Relaxed structures from a DFT study of the Rh vacancy on Rh/Si-terminated MnP-type RhSi(101)

They can include metastable forms and reference structures, such as a clean host or a free molecule. Learned potentials proposed many of the starting structures, and made any amorphous part.

A slab (Rh59Si60), relaxed in r2SCAN with the first 48 atoms held:
119
Lattice="9.2694 -8.4515 0 9.2694 8.4515 0 0 0 24" pbc="T T F"
Rh 5.407 -4.42 6.5
Rh 8.497 -4.42 6.5
Rh 11.587 -4.42 6.5
Rh 0.772 -0.209 6.517
Rh 3.862 -0.209 6.517
Rh 6.952 -0.209 6.517
Rh 10.042 -0.209 6.517
Rh 13.132 -0.209 6.517
Rh 16.221 -0.209 6.517
Rh 5.407 4.032 6.5
Rh 8.497 4.032 6.5
Rh 11.587 4.032 6.5
Si 8.497 -6.826 6.746
Si 2.317 1.625 6.746
Si 5.407 1.625 6.746
Si 8.497 1.625 6.746
Si 11.587 1.625 6.746
Si 14.677 1.625 6.746
Si 2.317 -2.053 7.222
Si 5.407 -2.053 7.222
Si 8.497 -2.053 7.222
Si 11.587 -2.053 7.222
Si 14.677 -2.053 7.222
Si 8.497 6.398 7.222
Si 6.952 -3.938 8.284
Si 10.042 -3.938 8.284
Si 13.132 -3.938 8.284
Si 6.952 4.514 8.284
Si 10.042 4.514 8.284
Si 13.132 4.514 8.284
Si 10.042 -7.616 8.761
Si 3.862 0.836 8.761
Si 6.952 0.836 8.761
Si 10.042 0.836 8.761
Si 13.132 0.836 8.761
Si 16.221 0.836 8.761
Rh 8.497 -5.782 8.989
Rh 11.587 -5.782 8.989
Rh 3.862 -1.571 9.007
Rh 6.952 -1.571 9.007
Rh 10.042 -1.571 9.007
Rh 13.132 -1.571 9.007
Rh 16.221 -1.571 9.007
Rh 5.407 2.67 8.989
Rh 8.497 2.67 8.989
Rh 11.587 2.67 8.989
Rh 14.677 2.67 8.989
Rh 10.042 6.88 9.007
Rh 6.949 -3.855 10.683
Rh 10.043 -3.884 10.711
Rh 13.134 -3.855 10.682
Rh 2.303 0.393 10.712
Rh 5.41 0.383 10.683
Rh 8.505 0.384 10.689
Rh 11.578 0.385 10.689
Rh 14.674 0.383 10.683
Rh 17.782 0.394 10.713
Rh 6.974 4.611 10.692
Rh 10.041 4.603 10.696
Rh 13.111 4.611 10.691
Si 2.308 -2.003 10.935
Si 5.406 -2.026 10.916
Si 8.502 -2.032 10.922
Si 11.582 -2.031 10.922
Si 14.678 -2.026 10.916
Si 8.506 6.45 10.936
Si 8.49 -5.697 11.422
Si 11.595 -5.7 11.419
Si 5.433 2.732 11.357
Si 8.502 2.739 11.385
Si 11.58 2.74 11.385
Si 14.65 2.731 11.357
Si 3.867 0.863 12.492
Si 6.958 0.861 12.492
Si 10.041 0.861 12.5
Si 13.126 0.861 12.492
Si 16.218 0.863 12.491
Si 10.042 -7.573 12.568
Si 6.95 -2.859 12.926
Si 10.042 -2.888 12.95
Si 13.134 -2.859 12.926
Si 3.869 -2.842 12.938
Si 6.945 5.611 12.938
Si 10.043 5.595 12.929
Rh 6.854 -5.225 13.136
Rh 3.958 3.226 13.137
Rh 6.949 3.218 13.14
Rh 13.133 3.218 13.139
Rh 2.282 -0.957 13.239
Rh 5.431 -1.004 13.153
Rh 8.508 -1.007 13.163
Rh 11.576 -1.006 13.163
Rh 14.649 -1.004 13.153
Rh 10.041 3.218 13.163
Rh 8.535 7.495 13.24
Rh 10.047 -5.29 13.288
Rh 5.393 -3.308 14.786
Rh 8.466 -3.332 14.761
Rh 11.62 -3.33 14.763
Rh 14.69 -3.307 14.786
Rh 4.004 0.917 14.82
Rh 6.982 0.894 14.837
Rh 10.042 0.893 14.844
Rh 13.101 0.894 14.838
Rh 16.079 0.917 14.819
Rh 8.461 5.108 14.762
Rh 11.623 5.108 14.762
Si 8.387 -5.824 14.899
Si 11.702 -5.821 14.909
Si 8.486 2.679 14.997
Si 11.597 2.68 14.997
Si 10.043 -1.496 15.146
Si 5.475 2.734 15.067
Si 14.607 2.734 15.067
Si 10.042 6.853 15.141
Si 6.941 -1.468 15.164
Si 13.142 -1.467 15.166
Si 3.902 -1.437 15.163
Si 16.182 -1.437 15.161

A slab (Rh59Si60), relaxed in r2SCAN with the first 48 atoms held:
119
Lattice="9.2694 -8.4515 0 9.2694 8.4515 0 0 0 24" pbc="T T F"
Rh 5.407 -4.42 6.5
Rh 8.497 -4.42 6.5
Rh 11.587 -4.42 6.5
Rh 0.772 -0.209 6.517
Rh 3.862 -0.209 6.517
Rh 6.952 -0.209 6.517
Rh 10.042 -0.209 6.517
Rh 13.132 -0.209 6.517
Rh 16.221 -0.209 6.517
Rh 5.407 4.032 6.5
Rh 8.497 4.032 6.5
Rh 11.587 4.032 6.5
Si 8.497 -6.826 6.746
Si 2.317 1.625 6.746
Si 5.407 1.625 6.746
Si 8.497 1.625 6.746
Si 11.587 1.625 6.746
Si 14.677 1.625 6.746
Si 2.317 -2.053 7.222
Si 5.407 -2.053 7.222
Si 8.497 -2.053 7.222
Si 11.587 -2.053 7.222
Si 14.677 -2.053 7.222
Si 8.497 6.398 7.222
Si 6.952 -3.938 8.284
Si 10.042 -3.938 8.284
Si 13.132 -3.938 8.284
Si 6.952 4.514 8.284
Si 10.042 4.514 8.284
Si 13.132 4.514 8.284
Si 10.042 -7.616 8.761
Si 3.862 0.836 8.761
Si 6.952 0.836 8.761
Si 10.042 0.836 8.761
Si 13.132 0.836 8.761
Si 16.221 0.836 8.761
Rh 8.497 -5.782 8.989
Rh 11.587 -5.782 8.989
Rh 3.862 -1.571 9.007
Rh 6.952 -1.571 9.007
Rh 10.042 -1.571 9.007
Rh 13.132 -1.571 9.007
Rh 16.221 -1.571 9.007
Rh 5.407 2.67 8.989
Rh 8.497 2.67 8.989
Rh 11.587 2.67 8.989
Rh 14.677 2.67 8.989
Rh 10.042 6.88 9.007
Rh 6.94 -3.852 10.68
Rh 10.044 -3.863 10.703
Rh 13.134 -3.854 10.716
Rh 2.305 0.405 10.711
Rh 5.409 0.399 10.695
Rh 8.516 0.376 10.676
Rh 11.609 0.36 10.701
Rh 14.663 0.388 10.683
Rh 17.747 0.393 10.686
Rh 6.956 4.599 10.685
Rh 10.058 4.602 10.686
Rh 13.118 4.606 10.691
Si 2.314 -1.999 10.927
Si 5.401 -2.015 10.905
Si 8.509 -2.032 10.928
Si 8.498 6.429 10.901
Si 11.6 -2.04 10.973
Si 14.66 -2.02 10.955
Si 8.478 -5.701 11.377
Si 11.575 -5.676 11.43
Si 8.535 2.725 11.355
Si 11.602 2.722 11.387
Si 14.658 2.736 11.375
Si 5.412 2.763 11.411
Si 10.008 -7.579 12.483
Si 10.063 0.845 12.478
Si 13.137 0.817 12.528
Si 3.867 0.88 12.478
Si 6.97 0.868 12.474
Si 16.2 0.872 12.495
Si 6.93 -2.853 12.902
Si 3.851 -2.834 12.925
Si 6.978 5.572 12.908
Si 10.037 5.612 12.919
Si 10.04 -2.851 13.001
Rh 6.923 -5.232 13.137
Si 13.171 -2.813 13.079
Rh 5.432 -1.004 13.149
Rh 7.057 3.194 13.12
Rh 10.056 3.226 13.148
Rh 8.464 7.441 13.144
Rh 9.957 -5.205 13.224
Rh 2.296 -0.961 13.199
Rh 8.474 -0.985 13.161
Rh 14.727 -0.987 13.171
Rh 13.137 3.229 13.153
Rh 3.856 3.255 13.23
Rh 11.575 -1.054 13.266
Si 11.563 -6.11 14.718
Rh 5.573 5.052 14.693
Rh 9.874 -7.6 14.843
Rh 5.378 -3.316 14.777
Rh 8.363 -3.319 14.764
Rh 4.006 0.854 14.836
Rh 7.034 0.897 14.838
Rh 10.088 0.893 14.828
Rh 8.544 5.121 14.779
Rh 11.571 5.177 14.785
Rh 16.189 0.909 14.854
Rh 13.04 1.018 14.882
Si 5.521 2.692 14.961
Si 14.694 2.723 15.046
Si 11.56 2.795 15.01
Si 8.402 -5.718 15.072
Si 16.222 -1.472 15.126
Si 8.541 2.711 15.055
Si 3.879 -1.488 15.155
Si 6.882 -1.456 15.186
Si 9.977 6.971 15.186
Si 9.736 -1.495 15.262
Si 11.879 -0.811 15.686

A slab (Rh59Si60), relaxed in r2SCAN with the first 48 atoms held:
119
Lattice="9.2694 -8.4515 0 9.2694 8.4515 0 0 0 24" pbc="T T F"
Rh 5.407 -4.42 6.5
Rh 8.497 -4.42 6.5
Rh 11.587 -4.42 6.5
Rh 0.772 -0.209 6.517
Rh 3.862 -0.209 6.517
Rh 6.952 -0.209 6.517
Rh 10.042 -0.209 6.517
Rh 13.132 -0.209 6.517
Rh 16.221 -0.209 6.517
Rh 5.407 4.032 6.5
Rh 8.497 4.032 6.5
Rh 11.587 4.032 6.5
Si 8.497 -6.826 6.746
Si 2.317 1.625 6.746
Si 5.407 1.625 6.746
Si 8.497 1.625 6.746
Si 11.587 1.625 6.746
Si 14.677 1.625 6.746
Si 2.317 -2.053 7.222
Si 5.407 -2.053 7.222
Si 8.497 -2.053 7.222
Si 11.587 -2.053 7.222
Si 14.677 -2.053 7.222
Si 8.497 6.398 7.222
Si 6.952 -3.938 8.284
Si 10.042 -3.938 8.284
Si 13.132 -3.938 8.284
Si 6.952 4.514 8.284
Si 10.042 4.514 8.284
Si 13.132 4.514 8.284
Si 10.042 -7.616 8.761
Si 3.862 0.836 8.761
Si 6.952 0.836 8.761
Si 10.042 0.836 8.761
Si 13.132 0.836 8.761
Si 16.221 0.836 8.761
Rh 8.497 -5.782 8.989
Rh 11.587 -5.782 8.989
Rh 3.862 -1.571 9.007
Rh 6.952 -1.571 9.007
Rh 10.042 -1.571 9.007
Rh 13.132 -1.571 9.007
Rh 16.221 -1.571 9.007
Rh 5.407 2.67 8.989
Rh 8.497 2.67 8.989
Rh 11.587 2.67 8.989
Rh 14.677 2.67 8.989
Rh 10.042 6.88 9.007
Rh 6.95 -3.857 10.682
Rh 10.038 -3.853 10.702
Rh 13.132 -3.813 10.691
Rh 2.306 0.385 10.681
Rh 5.419 0.385 10.682
Rh 8.489 0.399 10.682
Rh 11.583 0.368 10.714
Rh 14.68 0.368 10.715
Rh 17.775 0.399 10.682
Rh 6.956 4.599 10.702
Rh 10.044 4.594 10.682
Rh 13.132 4.589 10.688
Si 2.321 -2.026 10.907
Si 5.404 -2.026 10.907
Si 8.492 -2.015 10.915
Si 8.502 6.436 10.916
Si 11.591 -2.024 10.991
Si 14.672 -2.024 10.992
Si 8.499 -5.702 11.379
Si 11.575 -5.694 11.378
Si 8.495 2.749 11.379
Si 11.589 2.726 11.396
Si 14.674 2.726 11.397
Si 5.42 2.757 11.378
Si 3.862 0.862 12.442
Si 10.063 -7.556 12.497
Si 13.131 0.818 12.509
Si 6.931 0.895 12.497
Si 10.027 0.868 12.5
Si 16.236 0.867 12.5
Si 3.862 -2.865 12.923
Si 6.916 -2.86 12.911
Si 10.079 5.591 12.911
Si 9.976 -2.85 12.972
Si 7.018 5.602 12.973
Rh 6.971 -5.232 13.144
Si 13.132 -2.846 13.094
Rh 8.413 -0.963 13.143
Rh 3.862 3.217 13.1
Rh 10.023 3.219 13.144
Rh 8.582 7.489 13.143
Rh 10.04 -5.195 13.202
Rh 2.322 -0.995 13.152
Rh 5.403 -0.995 13.152
Rh 13.131 3.211 13.16
Rh 6.955 3.256 13.202
Rh 11.463 -1.064 13.286
Rh 14.799 -1.065 13.287
Rh 5.39 -3.321 14.768
Rh 8.41 -3.292 14.756
Rh 3.862 0.858 14.793
Rh 13.131 0.893 14.823
Rh 11.603 5.13 14.768
Rh 8.585 5.16 14.756
Rh 10.065 -7.511 14.857
Rh 6.931 0.939 14.857
Rh 9.978 0.937 14.852
Rh 16.285 0.937 14.852
Si 11.649 -5.767 14.972
Si 8.51 -5.696 15.049
Si 5.346 2.682 14.971
Si 11.567 2.685 14.997
Si 14.696 2.684 14.996
Si 8.485 2.755 15.049
Si 13.128 -1.49 15.148
Si 9.837 -1.416 15.148
Si 16.426 -1.417 15.147
Si 3.862 -1.492 15.162
Si 6.909 -1.435 15.175
Si 10.085 7.018 15.175
Rh 13.134 -3.987 15.42

A slab (Rh59Si60), relaxed in r2SCAN with the first 48 atoms held:
119
Lattice="9.2694 -8.4515 0 9.2694 8.4515 0 0 0 24" pbc="T T F"
Rh 5.407 -4.42 6.5
Rh 8.497 -4.42 6.5
Rh 11.587 -4.42 6.5
Rh 0.772 -0.209 6.517
Rh 3.862 -0.209 6.517
Rh 6.952 -0.209 6.517
Rh 10.042 -0.209 6.517
Rh 13.132 -0.209 6.517
Rh 16.221 -0.209 6.517
Rh 5.407 4.032 6.5
Rh 8.497 4.032 6.5
Rh 11.587 4.032 6.5
Si 8.497 -6.826 6.746
Si 2.317 1.625 6.746
Si 5.407 1.625 6.746
Si 8.497 1.625 6.746
Si 11.587 1.625 6.746
Si 14.677 1.625 6.746
Si 2.317 -2.053 7.222
Si 5.407 -2.053 7.222
Si 8.497 -2.053 7.222
Si 11.587 -2.053 7.222
Si 14.677 -2.053 7.222
Si 8.497 6.398 7.222
Si 6.952 -3.938 8.284
Si 10.042 -3.938 8.284
Si 13.132 -3.938 8.284
Si 6.952 4.514 8.284
Si 10.042 4.514 8.284
Si 13.132 4.514 8.284
Si 10.042 -7.616 8.761
Si 3.862 0.836 8.761
Si 6.952 0.836 8.761
Si 10.042 0.836 8.761
Si 13.132 0.836 8.761
Si 16.221 0.836 8.761
Rh 8.497 -5.782 8.989
Rh 11.587 -5.782 8.989
Rh 3.862 -1.571 9.007
Rh 6.952 -1.571 9.007
Rh 10.042 -1.571 9.007
Rh 13.132 -1.571 9.007
Rh 16.221 -1.571 9.007
Rh 5.407 2.67 8.989
Rh 8.497 2.67 8.989
Rh 11.587 2.67 8.989
Rh 14.677 2.67 8.989
Rh 10.042 6.88 9.007
Rh 10.041 -3.866 10.681
Rh 13.143 -3.854 10.694
Rh 6.929 -3.837 10.693
Rh 2.295 0.382 10.696
Rh 5.394 0.382 10.705
Rh 8.512 0.387 10.681
Rh 11.599 0.39 10.675
Rh 14.681 0.368 10.723
Rh 17.759 0.388 10.676
Rh 6.944 4.585 10.701
Rh 10.054 4.606 10.685
Rh 13.138 4.609 10.698
Si 2.322 -2.012 10.927
Si 5.397 -2.001 10.941
Si 8.497 -2.027 10.905
Si 11.597 -2.027 10.917
Si 8.49 6.421 10.92
Si 14.684 -2.028 10.96
Si 8.489 -5.714 11.375
Si 11.584 -5.695 11.392
Si 8.48 2.748 11.382
Si 11.594 2.74 11.388
Si 14.675 2.738 11.393
Si 5.417 2.752 11.415
Si 10.039 -7.577 12.494
Si 6.967 0.833 12.46
Si 3.835 0.856 12.489
Si 10.047 0.881 12.481
Si 13.134 0.855 12.497
Si 16.229 0.859 12.5
Si 10.036 -2.883 12.904
Si 3.854 -2.844 12.935
Si 6.943 -2.82 12.932
Si 10.053 5.596 12.92
Si 13.129 -2.852 12.96
Si 6.969 5.556 12.996
Rh 6.966 -5.222 13.14
Rh 8.562 -1.027 13.13
Rh 11.529 -0.979 13.13
Rh 10.019 3.211 13.125
Rh 8.533 7.458 13.13
Rh 10.02 -5.243 13.162
Rh 2.327 -0.955 13.239
Rh 3.854 3.2 13.173
Rh 6.997 3.187 13.205
Rh 13.138 3.228 13.161
Rh 14.711 -1.11 13.289
Rh 5.321 -0.919 13.27
Si 5.19 1.889 14.608
Rh 11.557 -3.268 14.74
Rh 9.893 -7.54 14.83
Rh 5.437 -3.324 14.768
Rh 8.495 -3.321 14.774
Rh 7.161 0.825 14.797
Rh 10.078 0.894 14.839
Rh 13.118 0.921 14.826
Rh 16.205 0.915 14.834
Rh 8.557 5.14 14.76
Rh 11.556 5.098 14.757
Si 11.555 2.697 15.008
Si 14.689 2.697 14.985
Si 11.423 -5.822 15.082
Si 8.445 -5.715 15.07
Si 13.018 -1.431 15.099
Si 16.402 -1.428 15.142
Si 8.57 2.737 15.063
Si 3.828 -1.598 15.18
Si 7.023 -1.49 15.158
Si 10.027 -1.461 15.168
Si 10.028 7.013 15.194
Rh 4.084 3.344 15.879

A slab (Rh59Si60), relaxed in r2SCAN with the first 48 atoms held:
119
Lattice="9.2694 -8.4515 0 9.2694 8.4515 0 0 0 24" pbc="T T F"
Rh 5.407 -4.42 6.5
Rh 8.497 -4.42 6.5
Rh 11.587 -4.42 6.5
Rh 0.772 -0.209 6.517
Rh 3.862 -0.209 6.517
Rh 6.952 -0.209 6.517
Rh 10.042 -0.209 6.517
Rh 13.132 -0.209 6.517
Rh 16.221 -0.209 6.517
Rh 5.407 4.032 6.5
Rh 8.497 4.032 6.5
Rh 11.587 4.032 6.5
Si 8.497 -6.826 6.746
Si 2.317 1.625 6.746
Si 5.407 1.625 6.746
Si 8.497 1.625 6.746
Si 11.587 1.625 6.746
Si 14.677 1.625 6.746
Si 2.317 -2.053 7.222
Si 5.407 -2.053 7.222
Si 8.497 -2.053 7.222
Si 11.587 -2.053 7.222
Si 14.677 -2.053 7.222
Si 8.497 6.398 7.222
Si 6.952 -3.938 8.284
Si 10.042 -3.938 8.284
Si 13.132 -3.938 8.284
Si 6.952 4.514 8.284
Si 10.042 4.514 8.284
Si 13.132 4.514 8.284
Si 10.042 -7.616 8.761
Si 3.862 0.836 8.761
Si 6.952 0.836 8.761
Si 10.042 0.836 8.761
Si 13.132 0.836 8.761
Si 16.221 0.836 8.761
Rh 8.497 -5.782 8.989
Rh 11.587 -5.782 8.989
Rh 3.862 -1.571 9.007
Rh 6.952 -1.571 9.007
Rh 10.042 -1.571 9.007
Rh 13.132 -1.571 9.007
Rh 16.221 -1.571 9.007
Rh 5.407 2.67 8.989
Rh 8.497 2.67 8.989
Rh 11.587 2.67 8.989
Rh 14.677 2.67 8.989
Rh 10.042 6.88 9.007
Rh 6.961 -3.862 10.684
Rh 10.064 -3.875 10.708
Rh 13.115 -3.848 10.695
Rh 2.373 0.372 10.668
Rh 5.443 0.393 10.694
Rh 8.504 0.384 10.68
Rh 11.572 0.365 10.724
Rh 14.652 0.389 10.679
Rh 17.705 0.383 10.689
Rh 6.959 4.613 10.693
Rh 10.033 4.608 10.694
Rh 13.118 4.601 10.686
Si 2.313 -2.022 10.916
Si 5.414 -2.026 10.908
Si 8.515 -2.038 10.923
Si 14.661 -2.024 10.932
Si 8.493 6.447 10.932
Si 11.579 -2.028 10.973
Si 8.511 -5.693 11.402
Si 11.612 -5.704 11.42
Si 8.491 2.736 11.378
Si 11.565 2.739 11.389
Si 14.668 2.743 11.393
Si 5.403 2.773 11.393
Si 10.049 -7.627 12.356
Si 3.89 0.864 12.463
Si 6.963 0.88 12.501
Si 10.033 0.855 12.508
Si 13.116 0.853 12.493
Si 16.196 0.87 12.498
Si 6.948 -2.891 12.921
Si 3.868 -2.834 12.918
Si 6.98 5.612 12.943
Si 10.043 5.613 12.937
Si 10.031 -2.935 13.004
Si 13.135 -2.878 13
Rh 8.452 -0.999 13.141
Rh 14.712 -0.986 13.137
Rh 13.099 3.233 13.143
Rh 6.96 -5.257 13.154
Rh 10.036 -5.347 13.226
Rh 5.456 -1.02 13.151
Rh 2.29 -0.942 13.184
Rh 3.923 3.204 13.171
Rh 6.96 3.224 13.15
Rh 10.012 3.232 13.161
Rh 8.538 7.498 13.227
Rh 11.539 -1.13 13.302
Rh 8.452 -3.359 14.745
Si 1.616 1.275 14.683
Rh 5.386 -3.317 14.775
Rh 14.748 -3.301 14.758
Rh 3.921 0.852 14.789
Rh 6.977 0.899 14.848
Rh 9.996 0.915 14.839
Rh 13.088 0.925 14.819
Rh 16.032 0.914 14.838
Rh 8.507 5.135 14.788
Rh 11.601 5.142 14.767
Si 8.474 -5.853 15.048
Si 5.409 2.707 15.009
Si 11.547 2.701 14.991
Si 14.608 2.739 15.019
Si 9.86 -1.451 15.131
Si 13.313 -1.418 15.125
Si 8.469 2.722 15.051
Si 3.897 -1.472 15.156
Si 6.956 -1.478 15.177
Si 16.231 -1.422 15.227
Si 10.09 6.896 15.226
Rh 9.18 -8.054 15.914

A slab (Rh59Si60), relaxed in r2SCAN with the first 48 atoms held:
119
Lattice="9.2694 -8.4515 0 9.2694 8.4515 0 0 0 24" pbc="T T F"
Rh 5.407 -4.42 6.5
Rh 8.497 -4.42 6.5
Rh 11.587 -4.42 6.5
Rh 0.772 -0.209 6.517
Rh 3.862 -0.209 6.517
Rh 6.952 -0.209 6.517
Rh 10.042 -0.209 6.517
Rh 13.132 -0.209 6.517
Rh 16.221 -0.209 6.517
Rh 5.407 4.032 6.5
Rh 8.497 4.032 6.5
Rh 11.587 4.032 6.5
Si 8.497 -6.826 6.746
Si 2.317 1.625 6.746
Si 5.407 1.625 6.746
Si 8.497 1.625 6.746
Si 11.587 1.625 6.746
Si 14.677 1.625 6.746
Si 2.317 -2.053 7.222
Si 5.407 -2.053 7.222
Si 8.497 -2.053 7.222
Si 11.587 -2.053 7.222
Si 14.677 -2.053 7.222
Si 8.497 6.398 7.222
Si 6.952 -3.938 8.284
Si 10.042 -3.938 8.284
Si 13.132 -3.938 8.284
Si 6.952 4.514 8.284
Si 10.042 4.514 8.284
Si 13.132 4.514 8.284
Si 10.042 -7.616 8.761
Si 3.862 0.836 8.761
Si 6.952 0.836 8.761
Si 10.042 0.836 8.761
Si 13.132 0.836 8.761
Si 16.221 0.836 8.761
Rh 8.497 -5.782 8.989
Rh 11.587 -5.782 8.989
Rh 3.862 -1.571 9.007
Rh 6.952 -1.571 9.007
Rh 10.042 -1.571 9.007
Rh 13.132 -1.571 9.007
Rh 16.221 -1.571 9.007
Rh 5.407 2.67 8.989
Rh 8.497 2.67 8.989
Rh 11.587 2.67 8.989
Rh 14.677 2.67 8.989
Rh 10.042 6.88 9.007
Rh 6.961 -3.858 10.678
Rh 10.058 -3.852 10.691
Rh 13.117 -3.852 10.691
Rh 2.318 0.365 10.73
Rh 5.404 0.387 10.675
Rh 8.493 0.392 10.685
Rh 11.587 0.404 10.715
Rh 14.681 0.392 10.685
Rh 17.77 0.387 10.675
Rh 6.943 4.593 10.678
Rh 10.048 4.594 10.71
Rh 13.126 4.593 10.71
Si 5.403 -2.026 10.922
Si 8.503 -2.025 10.902
Si 11.587 -2.003 10.929
Si 14.671 -2.025 10.903
Si 8.501 6.425 10.921
Si 2.318 -2.028 10.975
Si 8.511 -5.715 11.377
Si 11.588 -5.718 11.399
Si 5.395 2.736 11.377
Si 8.489 2.751 11.371
Si 11.587 2.774 11.443
Si 14.685 2.751 11.372
Si 10.035 -7.604 12.5
Si 3.87 0.847 12.5
Si 6.955 0.885 12.485
Si 10.022 0.865 12.481
Si 13.153 0.865 12.481
Si 16.22 0.885 12.486
Si 6.98 -2.871 12.905
Si 10.047 -2.848 12.929
Si 13.129 -2.848 12.929
Si 6.925 5.58 12.905
Si 3.894 -2.845 12.991
Si 10.011 5.606 12.992
Rh 6.962 -5.235 13.139
Rh 5.504 -0.975 13.14
Rh 8.474 -1.012 13.142
Rh 14.701 -1.012 13.143
Rh 6.944 3.216 13.139
Rh 8.401 7.476 13.139
Rh 10.033 -5.228 13.16
Rh 11.588 -0.97 13.204
Rh 3.873 3.224 13.161
Rh 9.96 3.239 13.225
Rh 13.214 3.239 13.225
Rh 2.318 -1.107 13.318
Si 11.587 2.313 14.661
Rh 10.009 -7.533 14.831
Rh 5.502 -3.295 14.758
Rh 8.506 -3.324 14.775
Rh 11.588 -3.314 14.779
Rh 14.669 -3.324 14.776
Rh 9.877 0.844 14.838
Rh 13.297 0.844 14.838
Rh 3.897 0.919 14.832
Rh 6.933 0.907 14.849
Rh 16.242 0.907 14.849
Rh 8.404 5.156 14.758
Si 11.587 -5.769 14.979
Si 8.474 -5.739 15.035
Si 5.432 2.713 15.035
Si 4.049 -1.43 15.118
Si 8.405 2.75 15.083
Si 14.77 2.75 15.082
Si 9.856 7.022 15.118
Si 10.01 -1.505 15.159
Si 13.165 -1.505 15.159
Si 6.992 -1.446 15.188
Si 16.184 -1.446 15.188

A slab (Rh59Si60), relaxed in r2SCAN with the first 48 atoms held:
119
Lattice="9.2694 -8.4515 0 9.2694 8.4515 0 0 0 24" pbc="T T F"
Rh 5.407 -4.42 6.5
Rh 8.497 -4.42 6.5
Rh 11.587 -4.42 6.5
Rh 0.772 -0.209 6.517
Rh 3.862 -0.209 6.517
Rh 6.952 -0.209 6.517
Rh 10.042 -0.209 6.517
Rh 13.132 -0.209 6.517
Rh 16.221 -0.209 6.517
Rh 5.407 4.032 6.5
Rh 8.497 4.032 6.5
Rh 11.587 4.032 6.5
Si 8.497 -6.826 6.746
Si 2.317 1.625 6.746
Si 5.407 1.625 6.746
Si 8.497 1.625 6.746
Si 11.587 1.625 6.746
Si 14.677 1.625 6.746
Si 2.317 -2.053 7.222
Si 5.407 -2.053 7.222
Si 8.497 -2.053 7.222
Si 11.587 -2.053 7.222
Si 14.677 -2.053 7.222
Si 8.497 6.398 7.222
Si 6.952 -3.938 8.284
Si 10.042 -3.938 8.284
Si 13.132 -3.938 8.284
Si 6.952 4.514 8.284
Si 10.042 4.514 8.284
Si 13.132 4.514 8.284
Si 10.042 -7.616 8.761
Si 3.862 0.836 8.761
Si 6.952 0.836 8.761
Si 10.042 0.836 8.761
Si 13.132 0.836 8.761
Si 16.221 0.836 8.761
Rh 8.497 -5.782 8.989
Rh 11.587 -5.782 8.989
Rh 3.862 -1.571 9.007
Rh 6.952 -1.571 9.007
Rh 10.042 -1.571 9.007
Rh 13.132 -1.571 9.007
Rh 16.221 -1.571 9.007
Rh 5.407 2.67 8.989
Rh 8.497 2.67 8.989
Rh 11.587 2.67 8.989
Rh 14.677 2.67 8.989
Rh 10.042 6.88 9.007
Rh 6.962 -3.889 10.689
Rh 10.072 -3.875 10.685
Rh 13.149 -3.847 10.677
Rh 2.322 0.373 10.687
Rh 5.423 0.375 10.674
Rh 8.498 0.39 10.7
Rh 11.559 0.395 10.69
Rh 14.662 0.407 10.701
Rh 17.769 0.406 10.706
Rh 6.959 4.62 10.695
Rh 10.015 4.628 10.707
Rh 13.103 4.58 10.691
Si 5.4 -2.053 10.9
Si 8.51 -2.046 10.889
Si 11.587 -2.021 10.911
Si 14.675 -2.002 10.915
Si 2.304 -2.026 10.98
Si 8.512 6.463 10.984
Si 8.53 -5.71 11.437
Si 11.629 -5.736 11.364
Si 5.412 2.733 11.356
Si 8.504 2.772 11.391
Si 11.526 2.77 11.395
Si 14.65 2.762 11.412
Si 10.078 -7.684 12.51
Si 3.886 0.862 12.472
Si 6.956 0.875 12.481
Si 10.024 0.892 12.492
Si 13.089 0.862 12.466
Si 16.198 0.89 12.507
Si 6.98 -2.874 12.875
Si 10.051 -2.893 12.918
Si 13.107 -2.838 12.916
Si 6.901 5.601 12.93
Si 3.881 -2.875 12.965
Rh 5.481 -1.016 13.129
Rh 8.498 -1.044 13.141
Rh 3.903 3.23 13.134
Rh 6.906 3.217 13.127
Si 10.023 5.731 13.128
Rh 10.171 -5.254 13.158
Rh 6.933 -5.243 13.202
Rh 2.476 -1.058 13.211
Rh 11.524 -1.007 13.155
Rh 14.641 -0.985 13.17
Rh 10.017 3.307 13.224
Rh 13.046 3.255 13.203
Rh 8.374 7.518 13.204
Rh 8.327 5.113 14.715
Si 8.653 -6.039 14.826
Rh 5.536 -3.273 14.782
Rh 8.46 -3.307 14.804
Rh 11.583 -3.323 14.785
Rh 14.61 -3.3 14.789
Rh 9.914 0.845 14.827
Rh 13.028 0.823 14.814
Rh 1.086 0.923 14.805
Rh 4.011 0.913 14.81
Rh 6.956 0.934 14.83
Rh 16.099 0.948 14.912
Si 11.483 2.507 14.887
Si 14.46 2.625 14.958
Si 8.442 2.744 15
Si 11.76 -5.727 15.069
Si 3.968 -1.426 15.111
Si 16.164 -1.439 15.138
Si 5.43 2.752 15.063
Si 10.041 -1.5 15.172
Si 13.092 -1.5 15.197
Si 6.977 -1.387 15.16
Si 7.01 -4.849 16.081
